Relaxed point defects in BiSc3S6 (P21/m)

Each is one defect in a periodic cell, named by the atoms that it adds and removes. Nearby atoms may have rearranged, and its site needn't be the most stable one. Unless it was free, the lattice is the bulk crystal's, which may come from another functional.

Si in place of one Bi atom (Bi5S36Sc18Si, charge -1), relaxed in HSE06:
60
Lattice="-10.748 0 -0.0023 3.6584 0 -10.2491 0 -11.4401 0" pbc="T T T"
Sc -3.565 -8.594 -10.191
Sc -3.546 -4.78 -10.208
Sc -3.564 -0.969 -10.192
S 2.226 -8.693 -9.898
S 2.249 -4.772 -9.902
S 2.223 -0.845 -9.9
S -2.357 -10.498 -9.082
S -2.315 -6.674 -9.105
S -2.315 -2.879 -9.104
Si 2.792 -10.487 -8.444
Bi -7.377 -6.798 -8.257
Bi -7.37 -2.726 -8.253
S -4.91 -8.522 -7.92
S -4.927 -4.773 -7.939
S -4.909 -1.018 -7.92
S 0.594 -10.485 -7.74
S 0.608 -6.673 -7.726
S 0.608 -2.856 -7.723
Sc -3.658 -10.486 -6.827
Sc -3.552 -6.677 -6.823
Sc -3.553 -2.867 -6.822
S -7.749 -8.549 -5.986
Sc 0.445 -8.534 -5.98
S -7.725 -4.771 -6.01
Sc 0.446 -4.765 -5.999
S -7.75 -0.988 -5.987
Sc 0.441 -0.993 -5.978
S -2.157 -8.603 -5.735
S -2.139 -4.771 -5.711
S -2.162 -0.936 -5.739
S -4.919 -10.487 -4.528
S -4.913 -6.673 -4.541
S -4.911 -2.861 -4.541
Sc -7.503 -10.488 -4.323
S 0.67 -10.483 -4.28
Sc -7.524 -6.663 -4.257
Sc -7.525 -2.879 -4.261
S 0.647 -6.654 -4.25
S 0.648 -2.877 -4.249
Sc -3.488 -8.579 -3.463
Sc -3.501 -4.767 -3.456
Sc -3.486 -0.955 -3.462
S -7.668 -8.59 -2.544
S -7.708 -4.769 -2.518
S -7.667 -0.949 -2.546
S -2.155 -10.485 -2.35
S -2.139 -6.673 -2.329
S -2.138 -2.861 -2.329
Bi 0.416 -8.64 -1.928
Bi 0.232 -4.769 -1.903
Bi 0.417 -0.891 -1.933
S -4.751 -8.559 -1.195
S -4.731 -4.762 -1.181
S -4.747 -0.962 -1.191
S -9.326 -10.486 -0.273
S -9.35 -6.688 -0.309
S -9.353 -2.843 -0.312
Sc -3.56 -10.473 -0.088
Sc -3.503 -6.662 -0.064
Sc -3.504 -2.854 -0.06

Ru in place of one Sc atom (Bi6RuS36Sc17, charge -1), relaxed in r2SCAN:
60
Lattice="-10.748 0 -0.0023 3.6584 0 -10.2491 0 -11.4401 0" pbc="T T T"
Sc -3.564 -8.615 -10.245
Sc -3.532 -4.774 -10.22
Sc -3.56 -0.936 -10.244
S 2.198 -8.578 -9.923
S 2.263 -4.766 -9.929
S 2.2 -0.958 -9.922
S -2.372 -10.49 -9.068
S -2.343 -6.697 -9.087
S -2.338 -2.848 -9.087
Bi -7.409 -6.69 -8.278
Bi -7.394 -2.847 -8.281
Bi -7.472 -10.486 -8.223
S -4.95 -8.568 -7.916
S -4.923 -4.766 -7.921
S -4.944 -0.97 -7.919
S 0.537 -10.483 -7.698
S 0.583 -6.673 -7.704
S 0.59 -2.853 -7.704
Sc -3.651 -10.491 -6.758
Sc -3.568 -6.682 -6.807
Sc -3.563 -2.852 -6.805
S -7.764 -8.648 -5.957
Sc 0.432 -8.583 -5.984
S -7.746 -4.771 -5.988
Sc 0.431 -4.758 -6.002
S -7.757 -0.89 -5.961
Sc 0.44 -0.937 -5.983
S -2.178 -8.608 -5.703
S -2.157 -4.768 -5.722
S -2.173 -0.93 -5.703
S -4.93 -6.674 -4.551
S -4.929 -2.855 -4.554
S -5.019 -10.487 -4.514
Ru -7.571 -10.494 -4.262
S 0.661 -6.676 -4.255
Sc -7.496 -2.787 -4.252
S 0.66 -2.849 -4.256
S 0.809 -10.486 -4.205
Sc -7.493 -6.751 -4.248
Sc -3.553 -8.61 -3.466
Sc -3.552 -0.923 -3.467
Sc -3.508 -4.765 -3.445
S -7.682 -8.72 -2.615
S -7.654 -4.768 -2.553
S -7.684 -0.824 -2.613
S -2.148 -10.484 -2.362
S -2.178 -6.672 -2.349
S -2.179 -2.856 -2.348
Bi 0.366 -8.611 -2.017
Bi 0.367 -4.764 -1.965
Bi 0.367 -0.915 -2.009
S -4.765 -8.581 -1.179
S -4.735 -4.758 -1.16
S -4.763 -0.935 -1.179
S -9.343 -10.484 -0.286
S -9.282 -6.688 -0.34
S -9.28 -2.839 -0.339
Sc -3.528 -6.686 -0.053
Sc -3.541 -10.474 -0.047
Sc -3.524 -2.824 -0.05

Ru in place of one Sc atom (Bi6RuS36Sc17, charge +1, atomic moments summing to 1.8 μB), relaxed in r2SCAN:
60
Lattice="-10.748 0 -0.0023 3.6584 0 -10.2491 0 -11.4401 0" pbc="T T T"
Sc -3.578 -8.616 -10.211
Sc -3.496 -4.775 -10.206
Sc -3.583 -0.919 -10.235
S 2.303 -4.771 -9.951
S 2.218 -8.584 -9.949
S 2.201 -0.96 -9.927
S -2.37 -10.489 -9.056
S -2.34 -6.702 -9.074
S -2.346 -2.83 -9.083
Bi -7.297 -2.914 -8.352
Bi -7.387 -6.677 -8.336
Bi -7.429 -10.488 -8.215
S -4.963 -8.573 -7.901
S -4.929 -4.755 -7.944
S -4.969 -0.957 -7.9
S 0.562 -10.488 -7.714
S 0.61 -6.685 -7.72
S 0.625 -2.845 -7.71
Sc -3.636 -10.483 -6.798
Sc -3.56 -6.68 -6.799
Sc -3.553 -2.845 -6.799
Sc 0.408 -8.569 -6.01
S -7.728 -4.773 -6.001
Sc 0.439 -4.754 -6.018
Sc 0.404 -0.967 -6.01
S -7.752 -8.696 -5.904
S -7.751 -0.828 -5.898
S -2.185 -8.616 -5.692
S -2.155 -4.765 -5.724
S -2.187 -0.91 -5.685
S -4.925 -6.656 -4.551
S -4.925 -2.87 -4.552
S -5.089 -10.474 -4.493
Sc -7.492 -6.705 -4.267
S 0.674 -6.674 -4.263
S 0.671 -2.856 -4.258
Sc -7.493 -2.827 -4.266
Ru -7.56 -10.505 -4.199
S 0.774 -10.485 -4.229
Sc -3.551 -8.547 -3.452
Sc -3.493 -4.768 -3.461
Sc -3.579 -0.96 -3.455
S -7.661 -8.713 -2.617
S -7.645 -0.826 -2.631
S -7.624 -4.768 -2.544
S -2.171 -10.49 -2.373
S -2.161 -6.68 -2.345
S -2.159 -2.823 -2.333
Bi 0.423 -4.787 -2.028
Bi 0.286 -8.614 -1.938
Bi 0.127 -0.948 -1.921
S -4.776 -8.576 -1.188
S -4.707 -4.752 -1.162
S -4.782 -0.934 -1.178
S -9.268 -6.711 -0.354
S -9.281 -2.812 -0.374
S -9.347 -10.499 -0.304
Sc -3.536 -6.687 -0.052
Sc -3.561 -10.47 -0.049
Sc -3.544 -2.819 -0.025

Ru in place of one Sc atom (Bi6RuS36Sc17, charge +3, atomic moments summing to 1.8 μB), relaxed in r2SCAN:
60
Lattice="-10.748 0 -0.0023 3.6584 0 -10.2491 0 -11.4401 0" pbc="T T T"
Sc -3.495 -8.524 -10.226
Sc -3.573 -4.769 -10.221
Sc -3.497 -1.021 -10.231
S 2.224 -4.77 -9.952
S 2.331 -8.656 -9.895
S 2.326 -0.882 -9.896
S -2.356 -6.668 -9.05
S -2.355 -2.87 -9.053
S -2.214 -10.493 -8.508
Bi -6.906 -10.492 -8.36
Bi -7.515 -6.651 -8.253
Bi -7.518 -2.889 -8.24
S -0.189 -10.484 -7.991
S -4.965 -4.765 -7.913
S -4.78 -8.742 -7.843
S -4.779 -0.791 -7.847
S 0.546 -6.668 -7.745
S 0.543 -2.873 -7.746
Sc -3.616 -6.618 -6.773
Sc -3.614 -2.912 -6.774
Ru -3.503 -10.482 -6.622
S -7.825 -8.613 -6.089
S -7.825 -0.933 -6.092
Sc 0.368 -8.549 -6.024
S -7.795 -4.771 -6.012
Sc 0.373 -4.772 -6.015
Sc 0.365 -0.987 -6.027
S -2.255 -8.651 -5.695
S -2.182 -4.766 -5.69
S -2.257 -0.882 -5.694
S -4.936 -10.481 -4.612
S -4.959 -6.673 -4.54
S -4.957 -2.852 -4.541
S 0.646 -10.493 -4.38
Sc -7.542 -10.494 -4.329
Sc -7.528 -6.694 -4.282
S 0.6 -6.715 -4.28
Sc -7.526 -2.856 -4.278
S 0.601 -2.825 -4.278
Sc -3.582 -8.561 -3.422
Sc -3.535 -4.762 -3.427
Sc -3.585 -0.955 -3.429
S -2.077 -10.481 -2.555
S -7.636 -8.587 -2.574
S -7.709 -4.775 -2.574
S -7.637 -0.959 -2.576
S -2.174 -6.691 -2.329
S -2.171 -2.828 -2.329
Bi 0.388 -8.538 -1.991
Bi 0.375 -1.017 -1.998
Bi 0.327 -4.775 -1.931
S -4.78 -4.756 -1.174
S -4.725 -8.704 -1.058
S -4.726 -0.809 -1.06
S -9.087 -10.488 -0.335
Sc -3.081 -10.479 -0.299
S -9.277 -6.712 -0.279
S -9.284 -2.827 -0.283
Sc -3.569 -6.672 -0.07
Sc -3.566 -2.835 -0.073

Ru in place of one Sc atom (Bi6RuS36Sc17, charge -3), loosely relaxed in r2SCAN:
60
Lattice="-10.748 0 -0.0023 3.6584 0 -10.2491 0 -11.4401 0" pbc="T T T"
Sc -3.558 -4.792 -10.209
Sc -3.503 -0.985 -10.204
S 2.096 -4.636 -9.981
S 2.141 -0.989 -9.944
S -2.291 -10.517 -9.074
S -2.335 -6.716 -9.132
S -2.285 -2.896 -9.114
Bi -7.52 -7.038 -8.412
Bi -7.474 -2.771 -8.299
Bi -7.264 -10.035 -7.979
S -4.767 -8.626 -7.867
S -4.863 -4.786 -7.903
S -4.846 -1.014 -7.922
S 0.661 -10.449 -7.678
S 0.557 -6.736 -7.683
S 0.57 -2.855 -7.68
Sc -3.512 -6.656 -6.812
Sc -3.526 -2.891 -6.841
Sc -3.557 -10.556 -6.743
Sc 0.477 -8.609 -5.969
S -7.709 -4.79 -5.954
Sc 0.501 -4.784 -5.986
Sc 0.537 -0.949 -5.956
S -7.704 -0.961 -5.874
S -7.693 -8.815 -5.666
S -2.112 -8.627 -5.684
S -2.104 -4.778 -5.737
S -2.096 -0.974 -5.71
S -4.926 -6.693 -4.597
S -4.935 -2.843 -4.604
S -4.983 -10.508 -4.522
S 0.684 -6.697 -4.254
Sc -7.486 -6.652 -4.221
S 0.657 -2.882 -4.236
Sc -7.519 -2.833 -4.217
Ru -7.562 -10.601 -4.118
S 0.821 -10.55 -4.14
Sc -3.534 -8.618 -3.497
Sc -3.557 -4.738 -3.5
Sc -3.537 -0.934 -3.499
S -7.684 -8.723 -2.581
S -2.201 -6.586 -2.498
S -7.714 -4.806 -2.503
S -2.168 -2.861 -2.458
S -7.699 -0.955 -2.483
S -2.135 -10.507 -2.405
Bi 0.394 -8.622 -2.046
Bi 0.161 -4.766 -1.881
Bi 0.329 -0.949 -1.908
S -4.803 -8.6 -1.252
S -4.782 -4.714 -1.244
S -4.731 -0.913 -1.216
S -9.375 -10.448 -0.272
S -9.334 -6.734 -0.33
S -9.329 -2.897 -0.284
Sc -3.561 -6.651 -0.139
Sc -3.457 -2.815 -0.11
Sc -3.472 -10.452 -0.045
Sc -7.193 -8.665 -0.019
S -1.762 -8.418 -0.003

Ru in place of one Sc atom (Bi6RuS36Sc17, atomic moments summing to 0.9 μB), loosely relaxed in r2SCAN:
60
Lattice="-10.748 0 -0.0023 3.6584 0 -10.2491 0 -11.4401 0" pbc="T T T"
Sc -3.56 -8.611 -10.226
Sc -3.51 -4.774 -10.21
Sc -3.577 -0.922 -10.235
S 2.211 -8.581 -9.938
S 2.289 -4.769 -9.94
S 2.209 -0.961 -9.929
S -2.371 -10.489 -9.058
S -2.339 -6.695 -9.076
S -2.342 -2.835 -9.087
Bi -7.407 -6.684 -8.331
Bi -7.332 -2.885 -8.299
Bi -7.451 -10.476 -8.221
S -4.96 -8.575 -7.903
S -4.928 -4.753 -7.932
S -4.954 -0.967 -7.914
S 0.55 -10.493 -7.707
S 0.597 -6.683 -7.708
S 0.608 -2.855 -7.717
Sc -3.646 -10.492 -6.774
Sc -3.569 -6.68 -6.802
Sc -3.555 -2.849 -6.8
Sc 0.414 -8.58 -6.004
S -7.738 -4.775 -5.996
Sc 0.435 -4.751 -6.013
Sc 0.419 -0.971 -6.005
S -7.754 -8.704 -5.905
S -7.764 -0.872 -5.943
S -2.18 -8.611 -5.7
S -2.156 -4.769 -5.724
S -2.18 -0.922 -5.694
S -4.927 -2.865 -4.554
S -5.056 -10.472 -4.505
S -4.929 -6.664 -4.55
Sc -7.493 -6.714 -4.25
S 0.665 -6.674 -4.265
S 0.661 -2.858 -4.258
Sc -7.499 -2.797 -4.271
Ru -7.576 -10.516 -4.218
S 0.783 -10.486 -4.223
Sc -3.551 -8.579 -3.459
Sc -3.498 -4.768 -3.452
Sc -3.574 -0.937 -3.465
S -7.677 -8.696 -2.6
S -7.669 -0.839 -2.624
S -7.64 -4.764 -2.546
S -2.157 -10.493 -2.369
S -2.173 -6.672 -2.351
S -2.164 -2.829 -2.341
Bi 0.381 -8.606 -2.013
Bi 0.397 -4.773 -1.996
Bi 0.201 -0.929 -1.933
S -4.763 -8.576 -1.177
S -4.719 -4.753 -1.162
S -4.772 -0.929 -1.177
S -9.289 -2.822 -0.354
S -9.345 -10.493 -0.296
S -9.266 -6.693 -0.343
Sc -3.521 -6.685 -0.054
Sc -3.547 -10.467 -0.045
Sc -3.538 -2.819 -0.041

Ru in place of one Sc atom (Bi6RuS36Sc17, charge +2, atomic moments summing to 0.9 μB), loosely relaxed in r2SCAN:
60
Lattice="-10.748 0 -0.0023 3.6584 0 -10.2491 0 -11.4401 0" pbc="T T T"
Sc -3.488 -8.532 -10.205
Sc -3.574 -4.768 -10.218
Sc -3.494 -1.01 -10.207
S 2.331 -8.652 -9.892
S 2.23 -4.768 -9.944
S 2.327 -0.883 -9.891
S -2.347 -6.661 -9.06
S -2.349 -2.872 -9.056
S -2.277 -10.482 -8.528
Bi -6.868 -10.482 -8.336
Bi -7.483 -6.656 -8.25
Bi -7.485 -2.874 -8.237
S -0.222 -10.48 -8
S -4.801 -8.71 -7.85
S -4.954 -4.772 -7.911
S -4.809 -0.837 -7.848
S 0.558 -6.664 -7.744
S 0.556 -2.87 -7.744
Sc -3.592 -6.644 -6.768
Sc -3.603 -2.893 -6.764
Ru -3.549 -10.487 -6.655
S -7.845 -8.612 -6.083
S -7.844 -0.93 -6.084
Sc 0.322 -8.548 -6.022
S -7.787 -4.769 -6.008
Sc 0.379 -4.767 -6.016
Sc 0.317 -0.981 -6.024
S -2.249 -8.637 -5.699
S -2.175 -4.77 -5.687
S -2.25 -0.905 -5.703
S -4.955 -10.485 -4.617
S -4.956 -6.675 -4.536
S -4.958 -2.858 -4.533
S 0.65 -10.491 -4.37
Sc -7.54 -10.497 -4.319
Sc -7.527 -6.698 -4.281
S 0.608 -6.707 -4.276
Sc -7.528 -2.85 -4.276
S 0.607 -2.83 -4.274
Sc -3.562 -8.584 -3.468
Sc -3.57 -0.943 -3.474
Sc -3.528 -4.766 -3.429
S -7.632 -8.583 -2.565
S -7.706 -4.774 -2.572
S -7.636 -0.961 -2.565
S -2.065 -10.488 -2.548
S -2.169 -6.692 -2.331
S -2.169 -2.829 -2.332
Bi 0.388 -8.539 -1.991
Bi 0.37 -1.02 -1.994
Bi 0.314 -4.777 -1.929
S -4.765 -4.753 -1.172
S -4.715 -8.702 -1.07
S -4.72 -0.812 -1.07
S -9.096 -10.487 -0.336
Sc -3.09 -10.48 -0.294
S -9.281 -6.703 -0.283
S -9.287 -2.836 -0.286
Sc -3.556 -6.679 -0.071
Sc -3.552 -2.824 -0.072

Ru in place of one Sc atom (Bi6RuS36Sc17, charge -2, atomic moments summing to 0.8 μB), loosely relaxed in r2SCAN:
60
Lattice="-10.748 0 -0.0023 3.6584 0 -10.2491 0 -11.4401 0" pbc="T T T"
Sc -3.539 -8.617 -10.16
Sc -3.524 -4.776 -10.228
S 2.203 -8.452 -10.062
Sc -3.566 -0.917 -10.139
S 2.199 -1.056 -10.045
S 2.266 -4.781 -9.932
S -2.332 -6.687 -9.094
S -2.342 -2.847 -9.099
S -2.521 -10.491 -8.961
Bi 2.98 -10.5 -8.465
Bi -7.289 -6.695 -8.303
Bi -7.315 -2.861 -8.324
S -4.971 -8.518 -7.889
S -4.889 -4.78 -7.919
S -4.976 -1.018 -7.886
S 0.375 -10.488 -7.831
S 0.598 -6.674 -7.73
S 0.595 -2.872 -7.727
Sc -3.676 -10.491 -6.767
Sc -3.549 -6.697 -6.793
Sc -3.563 -2.842 -6.79
Sc 0.387 -8.584 -6.073
Sc 0.392 -0.949 -6.072
S -7.773 -8.601 -5.993
S -7.734 -4.785 -5.969
Sc 0.438 -4.776 -6.023
S -7.774 -0.948 -5.99
S -2.19 -8.609 -5.683
S -2.158 -4.766 -5.709
S -2.187 -0.934 -5.684
S -4.935 -10.49 -4.461
S -4.933 -6.688 -4.532
S -4.928 -2.835 -4.525
Sc -7.495 -10.497 -4.26
S 0.673 -10.494 -4.304
Sc -7.526 -6.7 -4.258
S 0.647 -6.686 -4.286
Sc -7.519 -2.859 -4.257
S 0.655 -2.86 -4.283
Sc -3.547 -4.764 -3.453
Sc -3.551 -8.575 -3.364
Sc -3.525 -0.943 -3.358
S -7.671 -4.778 -2.55
S -7.594 -8.588 -2.523
S -7.581 -0.96 -2.513
S -2.001 -10.481 -2.352
S -2.17 -6.65 -2.381
S -2.16 -2.884 -2.37
Bi 0.341 -8.606 -2.009
Bi 0.346 -0.943 -2.003
Bi 0.282 -4.769 -1.927
S -4.729 -4.754 -1.164
S -4.602 -8.786 -1.048
S -4.547 -0.699 -1.021
S -9.386 -10.487 -0.327
S -9.286 -6.677 -0.326
S -9.288 -2.875 -0.328
Ru -2.862 -10.46 -0.154
Sc -3.548 -6.762 -0.072
Sc -3.537 -2.764 -0.057

Ru in place of one Sc atom (Bi6RuS36Sc17, charge +3, atomic moments summing to 1.8 μB), loosely relaxed in HSE06:
60
Lattice="-10.748 0 -0.0023 3.6584 0 -10.2491 0 -11.4401 0" pbc="T T T"
Sc 0.103 -6.575 -10.206
Sc -3.47 -4.781 -10.182
Sc 0.139 -2.822 -10.23
Sc -3.588 -0.942 -10.17
Sc -3.929 -8.614 -10.007
S 2.013 -8.573 -9.88
S 2.296 -4.764 -9.944
S 2.2 -0.938 -9.909
S -2.346 -6.8 -9.169
S -2.399 -10.419 -9.133
S -2.321 -2.842 -9.062
Bi -7.316 -2.874 -8.381
Bi -7.371 -6.556 -8.303
Bi -7.487 -10.491 -8.179
S -4.91 -4.78 -7.975
S -4.953 -0.972 -7.915
S -5.023 -8.575 -7.765
S 0.556 -10.484 -7.689
S 0.634 -6.674 -7.658
S 0.684 -2.809 -7.657
Sc -3.596 -10.536 -6.818
Sc -3.51 -6.652 -6.835
Sc -3.537 -2.861 -6.8
S -7.685 -4.786 -5.975
Sc 0.469 -4.748 -5.981
Sc 0.489 -8.588 -5.92
Sc 0.427 -0.914 -5.94
S -7.691 -8.739 -5.761
S -2.116 -8.62 -5.802
S -7.736 -0.768 -5.849
S -2.119 -4.767 -5.712
S -2.16 -0.937 -5.683
S -4.981 -10.538 -4.569
S -4.868 -6.627 -4.609
S -4.892 -2.889 -4.545
Sc -7.417 -6.661 -4.253
Sc -7.45 -2.822 -4.273
S 0.765 -6.683 -4.183
S 0.731 -2.845 -4.222
Ru -7.395 -10.555 -4.136
S 0.906 -10.445 -4.124
Sc -3.491 -8.583 -3.688
Sc -3.463 -4.749 -3.467
Sc -3.541 -1.003 -3.466
S -7.583 -0.807 -2.616
S -7.592 -4.751 -2.516
S -6.994 -8.834 -2.405
S -2.218 -10.463 -2.317
S -2.272 -6.766 -2.274
S -2.135 -2.829 -2.296
Bi 0.513 -4.737 -2.075
Bi 0.126 -0.913 -1.915
Bi -0.166 -8.564 -1.837
S -5.043 -8.699 -1.673
S -4.776 -0.983 -1.172
S -4.691 -4.732 -1.146
S -9.367 -6.75 -0.378
S -9.279 -2.779 -0.384
S -9.445 -10.443 -0.32
Sc -3.662 -10.535 -0.04

Ru in place of one Sc atom (Bi6RuS36Sc17, charge +2, atomic moments summing to 2.5 μB), relaxed in HSE06:
60
Lattice="-10.748 0 -0.0023 3.6584 0 -10.2491 0 -11.4401 0" pbc="T T T"
Sc -3.615 -8.621 -10.161
Sc -3.481 -4.778 -10.201
Sc -3.62 -0.927 -10.161
S 2.345 -4.77 -9.974
S 2.204 -8.586 -9.914
S 2.184 -0.955 -9.896
S -2.344 -6.708 -9.073
S -2.348 -2.835 -9.074
S -2.38 -10.492 -9.042
Bi -7.342 -6.623 -8.375
Bi -7.288 -2.932 -8.396
Bi -7.385 -10.475 -8.213
S -4.928 -4.761 -7.975
S -4.96 -8.578 -7.902
S -4.963 -0.957 -7.898
S 0.597 -10.482 -7.731
S 0.651 -6.688 -7.723
S 0.663 -2.841 -7.714
Sc -3.63 -10.486 -6.766
Sc -3.554 -6.681 -6.797
Sc -3.551 -2.85 -6.792
Sc 0.412 -8.584 -6.007
S -7.71 -4.77 -6.013
Sc 0.45 -4.76 -6.029
Sc 0.415 -0.946 -6.007
S -7.752 -8.734 -5.897
S -7.748 -0.782 -5.887
S -2.186 -8.607 -5.683
S -2.149 -4.767 -5.718
S -2.185 -0.925 -5.677
S -5.048 -10.479 -4.508
S -4.912 -6.644 -4.547
S -4.912 -2.887 -4.543
Sc -7.482 -6.705 -4.308
S 0.707 -6.675 -4.262
S 0.708 -2.854 -4.261
Sc -7.484 -2.84 -4.322
Ru -7.572 -10.488 -4.161
S 0.774 -10.486 -4.231
Sc -3.584 -8.562 -3.468
Sc -3.472 -4.775 -3.46
Sc -3.603 -0.955 -3.471
S -7.592 -8.781 -2.664
S -7.553 -0.736 -2.669
S -7.594 -4.765 -2.561
S -2.192 -10.486 -2.321
S -2.161 -6.714 -2.313
S -2.171 -2.805 -2.304
Bi 0.514 -4.784 -2.09
Bi 0.065 -8.61 -1.879
Bi -0.044 -0.967 -1.882
S -4.808 -8.57 -1.189
S -4.692 -4.751 -1.154
S -4.816 -0.94 -1.186
S -9.275 -6.745 -0.398
S -9.28 -2.78 -0.415
S -9.363 -10.494 -0.349
Sc -3.628 -10.472 -0.032
Sc -3.558 -6.688 -0.033
Sc -3.568 -2.813 -0.01

Ru in place of one Sc atom (Bi6RuS36Sc17, charge +1, atomic moments summing to 1.8 μB), relaxed in HSE06:
60
Lattice="-10.748 0 -0.0023 3.6584 0 -10.2491 0 -11.4401 0" pbc="T T T"
Sc -3.581 -8.62 -10.211
Sc -3.492 -4.775 -10.196
Sc -3.585 -0.921 -10.234
S 2.237 -8.584 -9.941
S 2.326 -4.772 -9.948
S 2.222 -0.961 -9.917
S -2.372 -10.492 -9.061
S -2.342 -6.706 -9.081
S -2.346 -2.827 -9.089
Bi -7.308 -2.922 -8.355
Bi -7.397 -6.672 -8.338
Bi -7.434 -10.483 -8.215
S -4.93 -4.754 -7.959
S -4.962 -8.576 -7.919
S -4.965 -0.957 -7.922
S 0.585 -10.487 -7.721
S 0.625 -6.688 -7.725
S 0.646 -2.838 -7.715
Sc -3.644 -10.484 -6.799
Sc -3.569 -6.681 -6.804
Sc -3.56 -2.844 -6.804
Sc 0.412 -8.571 -6.008
S -7.725 -4.771 -5.999
Sc 0.444 -4.754 -6.021
Sc 0.409 -0.963 -6.006
S -7.753 -8.71 -5.892
S -7.752 -0.815 -5.885
S -2.192 -8.615 -5.696
S -2.16 -4.766 -5.73
S -2.192 -0.91 -5.691
S -5.095 -10.476 -4.488
S -4.92 -6.652 -4.546
S -4.921 -2.874 -4.548
Sc -7.494 -6.709 -4.267
S 0.678 -6.668 -4.266
S 0.672 -2.86 -4.263
Sc -7.499 -2.827 -4.269
Ru -7.575 -10.508 -4.206
S 0.789 -10.483 -4.231
Sc -3.485 -4.767 -3.455
Sc -3.581 -0.957 -3.452
Sc -3.557 -8.555 -3.449
S -7.679 -8.722 -2.626
S -7.666 -0.816 -2.643
S -7.633 -4.766 -2.54
S -2.17 -10.489 -2.356
S -2.161 -6.686 -2.33
S -2.159 -2.818 -2.316
Bi 0.444 -4.788 -2.038
Bi 0.291 -8.61 -1.927
Bi 0.133 -0.951 -1.902
S -4.776 -8.576 -1.177
S -4.709 -4.748 -1.158
S -4.78 -0.933 -1.171
S -9.284 -6.711 -0.357
S -9.296 -2.81 -0.378
S -9.367 -10.5 -0.308
Sc -3.562 -10.47 -0.054
Sc -3.536 -6.684 -0.056
Sc -3.543 -2.816 -0.028

Ru in place of one Sc atom (Bi6RuS36Sc17, atomic moments summing to 0.9 μB), loosely relaxed in HSE06:
60
Lattice="-10.748 0 -0.0023 3.6584 0 -10.2491 0 -11.4401 0" pbc="T T T"
Sc -3.568 -8.614 -10.229
Sc -3.518 -4.776 -10.201
Sc -3.582 -0.925 -10.245
S 2.228 -8.579 -9.931
S 2.307 -4.772 -9.931
S 2.23 -0.964 -9.915
S -2.374 -10.491 -9.061
S -2.343 -6.7 -9.084
S -2.346 -2.832 -9.095
Bi -7.414 -6.687 -8.331
Bi -7.342 -2.889 -8.3
Bi -7.462 -10.467 -8.216
S -4.955 -8.575 -7.927
S -4.933 -4.757 -7.947
S -4.951 -0.963 -7.936
S 0.568 -10.493 -7.71
S 0.611 -6.684 -7.714
S 0.625 -2.852 -7.719
Sc -3.659 -10.486 -6.769
Sc -3.582 -6.679 -6.81
Sc -3.569 -2.854 -6.809
Sc 0.426 -8.578 -5.996
S -7.733 -4.773 -5.989
Sc 0.442 -4.755 -6.009
Sc 0.422 -0.967 -5.995
S -7.752 -8.704 -5.904
S -7.767 -0.868 -5.942
S -2.179 -8.602 -5.71
S -2.161 -4.771 -5.727
S -2.188 -0.926 -5.705
S -5.056 -10.467 -4.481
S -4.924 -6.661 -4.542
S -4.924 -2.87 -4.547
Ru -7.581 -10.517 -4.252
Sc -7.495 -6.719 -4.255
S 0.673 -6.672 -4.26
S 0.661 -2.864 -4.259
Sc -7.505 -2.796 -4.273
S 0.798 -10.479 -4.218
Sc -3.544 -8.582 -3.455
Sc -3.572 -0.935 -3.459
Sc -3.493 -4.766 -3.442
S -7.687 -8.715 -2.61
S -7.696 -0.826 -2.634
S -7.652 -4.762 -2.546
S -2.154 -10.494 -2.349
S -2.17 -6.673 -2.336
S -2.163 -2.826 -2.323
Bi 0.404 -8.607 -2.005
Bi 0.41 -4.773 -1.995
Bi 0.222 -0.929 -1.926
S -4.764 -8.578 -1.172
S -4.727 -4.751 -1.156
S -4.77 -0.929 -1.168
S -9.312 -2.823 -0.357
S -9.364 -10.496 -0.305
S -9.287 -6.691 -0.347
Sc -3.543 -10.469 -0.051
Sc -3.521 -6.681 -0.061
Sc -3.536 -2.819 -0.046

Ru in place of one Sc atom (Bi6RuS36Sc17, charge -1), relaxed in HSE06:
60
Lattice="-10.748 0 -0.0023 3.6584 0 -10.2491 0 -11.4401 0" pbc="T T T"
Sc -3.569 -8.622 -10.246
Sc -3.54 -4.777 -10.207
Sc -3.564 -0.933 -10.245
S 2.216 -8.576 -9.922
S 2.285 -4.768 -9.917
S 2.221 -0.961 -9.92
S -2.367 -10.491 -9.066
S -2.346 -6.704 -9.096
S -2.342 -2.843 -9.097
Bi -7.432 -6.705 -8.277
Bi -7.418 -2.835 -8.277
Bi -7.5 -10.484 -8.224
S -4.948 -8.576 -7.936
S -4.933 -4.767 -7.933
S -4.943 -0.961 -7.937
S 0.549 -10.483 -7.695
S 0.593 -6.672 -7.708
S 0.6 -2.855 -7.706
Sc -3.582 -6.681 -6.816
Sc -3.577 -2.855 -6.815
Sc -3.657 -10.487 -6.749
S -7.762 -8.66 -5.958
Sc 0.444 -8.577 -5.977
S -7.742 -4.773 -5.984
Sc 0.44 -4.76 -6
S -7.758 -0.874 -5.961
Sc 0.449 -0.944 -5.975
S -2.172 -8.595 -5.719
S -2.163 -4.77 -5.721
S -2.17 -0.939 -5.721
S -5.025 -10.485 -4.499
S -4.929 -6.663 -4.547
S -4.927 -2.867 -4.55
Ru -7.577 -10.492 -4.264
Sc -7.501 -6.757 -4.258
S 0.664 -6.67 -4.25
S 0.664 -2.859 -4.251
Sc -7.501 -2.783 -4.266
S 0.813 -10.482 -4.204
Sc -3.551 -8.609 -3.473
Sc -3.551 -0.923 -3.473
Sc -3.502 -4.764 -3.43
S -7.692 -8.72 -2.615
S -7.668 -4.766 -2.554
S -7.693 -0.824 -2.614
S -2.153 -10.482 -2.349
S -2.179 -6.677 -2.338
S -2.178 -2.851 -2.335
Bi 0.398 -8.61 -2.015
Bi 0.377 -4.767 -1.951
Bi 0.398 -0.913 -2.011
S -4.761 -8.582 -1.175
S -4.745 -4.757 -1.153
S -4.759 -0.933 -1.174
S -9.36 -10.484 -0.296
S -9.299 -6.687 -0.335
S -9.298 -2.84 -0.336
Sc -3.521 -6.678 -0.06
Sc -3.518 -2.829 -0.056
Sc -3.531 -10.473 -0.05
